Relaxed structures: Fm-3m NbN(100) on R-3m LiPb(10-11)

5 cells of NbN(100) on 4 of LiPb(10-11), with [031] along [1-10-1]; the film is strained by +1.3% and +1.0% in the plane and −0.1% along its normal. The learned potential PET-MAD placed the film on the substrate, for up to three pairs of terminations. DFT then relaxed up to 6 Å on each side of the interface, with the rest of the substrate held and the rest of the film rigid, and the same atoms of each slab alone.

The interface (16 Li, 30 N, 30 Nb and 16 Pb atoms), relaxed in r2SCAN+rVV10:
92
Lattice="7.0423 0 0 0.019 7.0423 0 0 0 38.4" pbc="T T F"
Pb 1.78 1.781 6.662
Pb 5.301 1.781 6.662
Pb 1.789 5.302 6.662
Pb 5.31 5.302 6.662
Li 0.019 0.022 8.405
Li 3.541 0.022 8.405
Li 0.029 3.543 8.405
Li 3.55 3.543 8.405
Pb 1.784 1.782 10.012
Pb 5.306 1.782 10.012
Pb 1.794 5.303 10.012
Pb 5.315 5.303 10.012
Li 0.019 0.019 11.759
Li 3.54 0.019 11.759
Li 0.029 3.54 11.759
Li 3.55 3.54 11.759
Pb 1.78 1.775 13.519
Pb 5.301 1.775 13.519
Pb 1.789 5.296 13.519
Pb 5.31 5.296 13.519
Li 0.021 0.008 15.154
Li 3.618 3.452 15.266
Li 3.29 0.21 15.568
Li 0.112 3.299 15.788
Pb 5.374 5.686 17.048
Pb 2.21 4.909 17.218
Pb 4.934 2.005 17.509
Pb 0.944 0.977 17.611
Li 3.318 7.04 18.784
Li 2.091 2.839 19.05
Li 0.3 5.471 18.965
Li 4.506 4.204 19.055
N 3.325 7.032 20.75
N 6.165 1.264 20.795
N 4.63 4.193 20.941
N 0.373 5.5 20.866
Nb 1.22 0.553 20.956
Nb 4.115 2.035 21.014
N 1.884 2.769 20.955
Nb 6.683 3.295 21.022
Nb 2.494 4.993 21.041
Nb 5.385 6.382 21.006
Nb 5.968 1.453 22.999
Nb 1.761 2.705 23.048
Nb 0.598 5.649 23.025
Nb 3.166 6.883 22.97
N 1.046 0.711 23.146
Nb 4.74 4.008 23.084
N 5.385 6.253 23.087
N 3.806 1.968 23.168
N 6.841 3.55 23.154
N 2.631 4.729 23.179
N 3.353 0.035 25.224
N 6.21 1.263 25.213
Nb 1.256 0.416 25.339
Nb 4.133 2.148 25.329
N 1.843 2.732 25.348
N 4.578 4.305 25.287
Nb 2.444 5.018 25.347
N 0.311 5.446 25.251
Nb 5.375 6.382 25.334
Nb 6.593 3.327 25.351
N 1.121 0.597 27.471
Nb 6.052 1.301 27.471
N 3.942 2.005 27.471
Nb 1.831 2.709 27.471
N 6.762 3.414 27.471
Nb 4.652 4.118 27.471
N 2.541 4.822 27.471
Nb 0.43 5.526 27.471
N 5.361 6.231 27.471
Nb 3.251 6.935 27.471
N 6.058 1.304 29.629
N 1.836 2.713 29.629
N 4.657 4.121 29.629
N 0.435 5.53 29.629
N 3.256 6.938 29.629
Nb 1.127 0.599 29.801
Nb 3.948 2.008 29.801
Nb 6.768 3.416 29.801
Nb 2.547 4.824 29.801
Nb 5.367 6.233 29.801
Nb 6.062 1.303 31.722
Nb 1.84 2.711 31.722
Nb 4.661 4.12 31.722
Nb 0.439 5.528 31.722
Nb 3.26 6.937 31.722
N 1.133 0.6 31.992
N 3.953 2.008 31.992
N 6.774 3.417 31.992
N 2.553 4.825 31.992
N 5.373 6.234 31.992

The strained slab of Fm-3m NbN(100) alone (30 N and 30 Nb atoms), relaxed in r2SCAN+rVV10:
60
Lattice="7.0423 0 0 0.019 7.0423 0 0 0 25.6" pbc="T T F"
N 6.116 1.182 7.147
N 4.64 4.073 7.204
N 0.414 5.402 7.175
N 3.308 6.891 7.178
N 1.861 2.628 7.282
Nb 1.192 0.45 7.496
Nb 4.034 1.964 7.499
Nb 6.715 3.26 7.491
Nb 2.509 4.821 7.496
Nb 5.405 6.169 7.456
Nb 5.997 1.359 9.419
Nb 0.591 5.521 9.437
Nb 3.135 6.774 9.449
Nb 1.84 2.639 9.486
Nb 4.741 3.895 9.464
N 5.388 6.154 9.488
N 1.044 0.622 9.59
N 3.851 1.824 9.591
N 6.878 3.435 9.59
N 2.66 4.637 9.592
N 6.203 1.145 11.64
N 4.571 4.178 11.677
N 0.351 5.319 11.651
N 3.398 6.95 11.666
Nb 1.245 0.316 11.777
Nb 4.129 2.025 11.786
N 1.853 2.623 11.76
Nb 6.575 3.224 11.785
Nb 2.454 4.917 11.792
Nb 5.447 6.221 11.786
N 1.125 0.505 13.902
Nb 6.056 1.209 13.902
N 3.945 1.913 13.902
Nb 1.834 2.617 13.902
N 6.766 3.322 13.902
Nb 4.655 4.026 13.902
N 2.544 4.73 13.902
Nb 0.434 5.434 13.902
N 5.365 6.139 13.902
Nb 3.254 6.843 13.902
N 6.061 1.212 16.06
N 1.84 2.621 16.06
N 4.66 4.029 16.06
N 0.439 5.438 16.06
N 3.26 6.846 16.06
Nb 1.131 0.507 16.231
Nb 3.951 1.916 16.231
Nb 6.772 3.324 16.231
Nb 2.55 4.732 16.231
Nb 5.371 6.141 16.231
Nb 6.065 1.211 18.153
Nb 1.844 2.619 18.153
Nb 4.665 4.028 18.153
Nb 0.443 5.436 18.153
Nb 3.264 6.845 18.153
N 1.136 0.508 18.422
N 3.957 1.916 18.422
N 6.778 3.325 18.422
N 2.556 4.733 18.422
N 5.377 6.141 18.422

The interface (16 Li, 30 N, 30 Nb and 16 Pb atoms), relaxed in r2SCAN+rVV10:
92
Lattice="7.0423 0 0 0.019 7.0423 0 0 0 40.32" pbc="T T F"
Li 0.028 0.03 7.24
Li 3.549 0.03 7.24
Li 0.037 3.551 7.24
Li 3.558 3.551 7.24
Pb 1.792 1.791 8.72
Pb 5.313 1.791 8.72
Pb 1.802 5.312 8.72
Pb 5.323 5.312 8.72
Li 0.03 0.029 10.463
Li 3.552 0.029 10.463
Li 0.04 3.55 10.463
Li 3.561 3.55 10.463
Pb 1.789 1.784 12.19
Pb 5.31 1.784 12.19
Pb 1.799 5.305 12.19
Pb 5.32 5.305 12.19
Li 0.019 0.019 13.95
Li 3.54 0.019 13.95
Li 0.029 3.54 13.95
Li 3.55 3.54 13.95
Pb 1.768 1.783 15.787
Pb 5.323 1.776 15.776
Pb 1.795 5.29 15.777
Pb 5.32 5.285 15.791
Li 3.515 0.017 17.504
Li 3.537 3.516 17.546
Li 0.046 3.582 17.61
Li 0.052 6.985 17.568
Pb 1.871 5.278 19.179
Pb 1.802 1.743 19.256
Pb 5.207 5.287 19.284
Pb 5.322 1.757 19.404
N 1.065 3.393 22.027
N 6.792 6.218 22.019
N 2.531 0.419 22.096
N 5.306 1.933 22.133
Nb 0.49 1.338 22.177
Nb 3.158 2.521 22.225
Nb 5.971 4.13 22.225
N 3.845 4.685 22.185
Nb 1.676 5.434 22.21
Nb 4.751 6.757 22.179
Nb 2.391 0.661 24.237
Nb 1.103 3.194 24.206
Nb 6.608 6.034 24.228
N 0.226 1.118 24.308
Nb 5.164 1.798 24.29
N 6.061 3.842 24.349
Nb 4.081 4.784 24.306
N 1.802 5.43 24.324
N 4.481 6.837 24.34
N 3.205 2.75 24.369
N 2.421 0.344 26.454
Nb 0.49 1.25 26.483
N 5.46 2.01 26.496
Nb 3.295 2.434 26.526
N 1.186 3.242 26.454
Nb 6.134 4.149 26.518
N 3.878 4.715 26.543
Nb 1.552 5.333 26.528
N 6.603 6.297 26.452
Nb 4.525 7.03 26.546
Nb 2.446 0.498 28.668
N 0.335 1.202 28.668
Nb 5.266 1.906 28.668
N 3.156 2.611 28.668
Nb 1.045 3.315 28.668
N 5.976 4.019 28.668
Nb 3.865 4.723 28.668
N 1.755 5.427 28.668
Nb 6.686 6.132 28.668
N 4.575 6.836 28.668
N 2.451 0.501 30.827
N 5.272 1.91 30.827
N 1.05 3.318 30.827
N 3.871 4.727 30.827
N 6.691 6.135 30.827
Nb 0.341 1.204 30.998
Nb 3.161 2.613 30.998
Nb 5.982 4.021 30.998
Nb 1.761 5.43 30.998
Nb 4.581 6.838 30.998
Nb 2.455 0.5 32.919
Nb 5.276 1.908 32.919
Nb 1.054 3.317 32.919
Nb 3.875 4.725 32.919
Nb 6.696 6.133 32.919
N 0.346 1.205 33.189
N 3.167 2.613 33.189
N 5.988 4.022 33.189
N 1.766 5.43 33.189
N 4.587 6.839 33.189
